Relaxed surfaces of Co2ZnSb (P-3m1)

Miller indices refer to the conventional cell with roughly a = 4.1 Å, c = 8.5 Å. A slab's termination, or an adsorbate's site, needn't be the most stable one. Unless it was free, the lattice is the bulk crystal's, which may come from another functional.

A (0001) slab (8 Co, 4 Sb and 4 Zn atoms), relaxed in r2SCAN:
16
Lattice="4.1004 0 0 -2.0502 3.5511 0 0 0 30.2914" pbc="T T F"
Sb 2.05 1.184 7.193
Zn 0 2.367 8.435
Co 0 0 9.227
Co 2.05 1.184 9.904
Co 0 2.367 10.909
Co 0 0 11.59
Zn 2.05 1.184 12.371
Sb 0 2.367 13.637
Sb 2.05 1.184 16.654
Zn 0 2.367 17.921
Co 0 0 18.701
Co 2.05 1.184 19.383
Co 0 2.367 20.388
Co 0 0 21.064
Zn 2.05 1.184 21.857
Sb 0 2.367 23.099
